Relaxed crystal structures

Na3Mg(CO3)(PO4) (P21/m), relaxed in PBE0:
{"group": "P2_1/m", "cell": {"a": 5.173, "b": 6.646, "c": 8.797, "beta": 90.68}, "sites": [["Na", "2e", 0.2362, 0.25, 0.0819], ["Na", "4f", 0.2532, 0.5062, 0.7333], ["Mg", "2e", 0.7833, 0.25, 0.6473], ["C", "2e", 0.7282, 0.25, 0.936], ["P", "2e", 0.2895, 0.25, 0.4161], ["O", "2e", 0.1464, 0.25, 0.5676], ["O", "2e", 0.5291, 0.25, 0.8472], ["O", "2e", 0.5837, 0.25, 0.4492], ["O", "2e", 0.703, 0.25, 0.0801], ["O", "2e", 0.9529, 0.25, 0.8758], ["O", "4f", 0.2194, 0.0636, 0.3202]]}

BaMg(CO3)2 (R-3c), relaxed in PBE0:
{"group": "R-3c", "cell": {"a": 5.013, "c": 34.007}, "sites": [["Ba", "6a", 0, 0, 0.25], ["Mg", "6b", 0, 0, 0], ["C", "12c", 0, 0, 0.1309], ["O", "36f", 0.1919, -0.0974, 0.1299]]}

BaC2O4 (I4/mcm), relaxed in PBE0:
{"group": "I4/mcm", "cell": {"a": 6.138, "c": 10.473}, "sites": [["Ba", "4a", 0, 0, 0.25], ["C", "8h", 0.0902, 0.5902, 0], ["O", "16l", 0.1565, 0.6565, 0.1059]]}

BaCO3 (Pnma), relaxed in PBE0:
{"group": "Pmcn", "cell": {"a": 5.313, "b": 8.902, "c": 6.517}, "sites": [["Ba", "4c", 0.25, 0.4161, 0.7541], ["C", "4c", 0.25, 0.7561, 0.9217], ["O", "4c", 0.25, 0.9001, 0.9152], ["O", "8d", 0.4591, 0.684, 0.9212]]}

Ba2Mg(CO3)2(C2O4) (P-1), relaxed in PBE0:
{"group": "P-1", "cell": {"a": 5.163, "b": 5.108, "c": 9.848, "alpha": 84.12, "beta": 94.75, "gamma": 122.24}, "sites": [["Ba", "2i", 0.3547, 0.7531, 0.2241], ["Mg", "1b", 0, 0, 0.5], ["C", "2i", 0.0365, 0.1246, 0.0503], ["C", "2i", 0.7026, 0.3875, 0.3809], ["O", "2i", 0.2846, 0.2352, 0.1167], ["O", "2i", 0.84, 0.1935, 0.0573], ["O", "2i", 0.4234, 0.2228, 0.4096], ["O", "2i", 0.8637, 0.2658, 0.3733], ["O", "2i", 0.831, 0.6823, 0.3503]]}

Ba3Mg2(CO3)4(C2O4) (P-1), relaxed in PBE0:
{"group": "P-1", "cell": {"a": 5.096, "b": 5.061, "c": 15.705, "alpha": 96.15, "beta": 83.06, "gamma": 121.05}, "sites": [["Ba", "2i", 0.3057, 0.8157, 0.1421], ["Ba", "1h", 0.5, 0.5, 0.5], ["Mg", "2i", 0.9052, 0.1523, 0.3203], ["C", "2i", 0.0232, 0.1387, 0.0317], ["C", "2i", 0.618, 0.4857, 0.2434], ["C", "2i", 0.1981, 0.8208, 0.398], ["O", "2i", 0.2566, 0.2654, 0.0728], ["O", "2i", 0.8222, 0.2115, 0.037], ["O", "2i", 0.3307, 0.3079, 0.2548], ["O", "2i", 0.7988, 0.3778, 0.2387], ["O", "2i", 0.7338, 0.7741, 0.2302], ["O", "2i", 0.489, 0.0031, 0.3955], ["O", "2i", 0.0184, 0.929, 0.4008], ["O", "2i", 0.0838, 0.5314, 0.4043]]}

Ba3Mg2(CO3)4(C2O4) (P-1), relaxed in r2SCAN:
{"group": "P-1", "cell": {"a": 5.099, "b": 5.078, "c": 15.301, "alpha": 96.56, "beta": 83.03, "gamma": 120.98}, "sites": [["Ba", "2i", 0.3135, 0.8132, 0.1401], ["Ba", "1h", 0.5, 0.5, 0.5], ["Mg", "2i", 0.9074, 0.1545, 0.3189], ["C", "2i", 0.0365, 0.1453, 0.0312], ["C", "2i", 0.6267, 0.4971, 0.2405], ["C", "2i", 0.1947, 0.8172, 0.3981], ["O", "2i", 0.2847, 0.2741, 0.0672], ["O", "2i", 0.8405, 0.2276, 0.0408], ["O", "2i", 0.3373, 0.3425, 0.2542], ["O", "2i", 0.7893, 0.3687, 0.237], ["O", "2i", 0.7634, 0.7863, 0.2239], ["O", "2i", 0.4885, -0.0179, 0.394], ["O", "2i", 0.0307, 0.9442, 0.4004], ["O", "2i", 0.061, 0.5268, 0.4066]]}

BaZn(CO3)2 (R-3c), relaxed in PBE0:
{"group": "R-3c", "cell": {"a": 5, "c": 34.77}, "sites": [["Ba", "6a", 0, 0, 0.25], ["Zn", "6b", 0, 0, 0], ["C", "12c", 0, 0, 0.1316], ["O", "36f", 0.2085, -0.0771, 0.1304]]}

BaCa(CO3)2 (R-3c), relaxed in PBE0:
{"group": "R-3c", "cell": {"a": 5.21, "c": 36.612}, "sites": [["Ba", "6a", 0, 0, 0.25], ["Ca", "6b", 0, 0, 0], ["C", "12c", 0, 0, 0.1275], ["O", "36f", 0.207, -0.0644, 0.127]]}

Ba3Mg2(CO3)4(C2O4) (C2), relaxed in PBE0:
{"group": "C2", "cell": {"a": 8.691, "b": 5.045, "c": 16.052, "beta": 101.61}, "sites": [["Ba", "4c", 0.6798, 0.9504, 0.1419], ["Ba", "2b", 0, 0.4526, 0.5], ["Mg", "4c", 0.0918, 0.9581, 0.3208], ["C", "4c", 0.9459, 0.906, 0.0323], ["C", "4c", 0.8919, 0.4722, 0.2446], ["C", "4c", 0.7915, 0.9484, 0.3979], ["O", "4c", 0.9449, 0.1071, 0.0772], ["O", "4c", 0.8683, 0.6987, 0.036], ["O", "4c", 0.9903, 0.2841, 0.2534], ["O", "4c", 0.9381, 0.7123, 0.2402], ["O", "4c", 0.7433, 0.4261, 0.2338], ["O", "4c", 0.1966, 0.6428, 0.3955], ["O", "4c", 0.7423, 0.7099, 0.4015], ["O", "4c", 0.9382, 0.9904, 0.4031]]}

Ba2Mg(CO3)2(C2O4) (P-1), relaxed in PBE0:
{"group": "P-1", "cell": {"a": 5.156, "b": 5.071, "c": 10.2, "alpha": 97.05, "beta": 77.05, "gamma": 121.9}, "sites": [["Ba", "2i", 0.2472, 0.8048, 0.2263], ["Mg", "1h", 0.5, 0.5, 0.5], ["C", "2i", 0.0047, 0.1326, 0.0489], ["C", "2i", 0.8434, 0.1328, 0.381], ["O", "2i", 0.2138, 0.259, 0.1173], ["O", "2i", 0.8005, 0.1962, 0.0529], ["O", "2i", 0.1133, 0.2848, 0.4079], ["O", "2i", 0.6935, 0.2657, 0.3726], ["O", "2i", 0.7159, 0.8394, 0.3534]]}

Ba4Mg3(CO3)6(C2O4) (P-1), relaxed in PBE0:
{"group": "P-1", "cell": {"a": 5.079, "b": 5.032, "c": 21.484, "alpha": 92.83, "beta": 83.01, "gamma": 120.9}, "sites": [["Ba", "2i", 0.2918, 0.794, 0.1063], ["Ba", "2i", 0.8787, 0.1603, 0.3657], ["Mg", "2i", 0.5851, 0.4745, 0.2358], ["Mg", "1h", 0.5, 0.5, 0.5], ["C", "2i", 0.0117, 0.1302, 0.0228], ["C", "2i", 0.9153, 0.1192, 0.1792], ["C", "2i", 0.251, 0.827, 0.2923], ["C", "2i", 0.1884, 0.8221, 0.444], ["O", "2i", 0.2324, 0.25, 0.0552], ["O", "2i", 0.8061, 0.1962, 0.0243], ["O", "2i", 0.1937, 0.272, 0.1901], ["O", "2i", 0.7596, 0.252, 0.1751], ["O", "2i", 0.7854, 0.8264, 0.168], ["O", "2i", 0.9645, 0.6655, 0.2864], ["O", "2i", 0.4112, 0.6982, 0.2949], ["O", "2i", 0.3797, 0.1196, 0.301], ["O", "2i", 0.387, 0.1094, 0.4473], ["O", "2i", 0.2743, 0.6223, 0.4417], ["O", "2i", 0.9061, 0.732, 0.438]]}

Ba4Mg3(CO3)6(C2O4) (C2), relaxed in PBE0:
{"group": "C2", "cell": {"a": 8.691, "b": 5.04, "c": 22.177, "beta": 106.23}, "sites": [["Ba", "4c", 0.7012, 0.9504, 0.1046], ["Ba", "4c", 0.0802, 0.4602, 0.3697], ["Mg", "4c", 0.1429, 0.96, 0.2365], ["Mg", "2b", 0, 0.9611, 0.5], ["C", "4c", 0.9508, 0.9069, 0.0239], ["C", "4c", 0.9288, 0.474, 0.1803], ["C", "4c", 0.8577, 0.95, 0.2933], ["C", "4c", 0.2994, 0.961, 0.4422], ["O", "4c", 0.9555, 0.1092, 0.0565], ["O", "4c", 0.8752, 0.6984, 0.0271], ["O", "4c", 0.0281, 0.2851, 0.1871], ["O", "4c", 0.9749, 0.7144, 0.1779], ["O", "4c", 0.778, 0.4283, 0.1712], ["O", "4c", 0.2609, 0.6424, 0.291], ["O", "4c", 0.8103, 0.7099, 0.2939], ["O", "4c", 1.0066, 0.9952, 0.2996], ["O", "4c", 0.8726, 0.6781, 0.4388], ["O", "4c", 0.3684, 0.7399, 0.4382], ["O", "4c", 0.155, 0.9647, 0.4447]]}
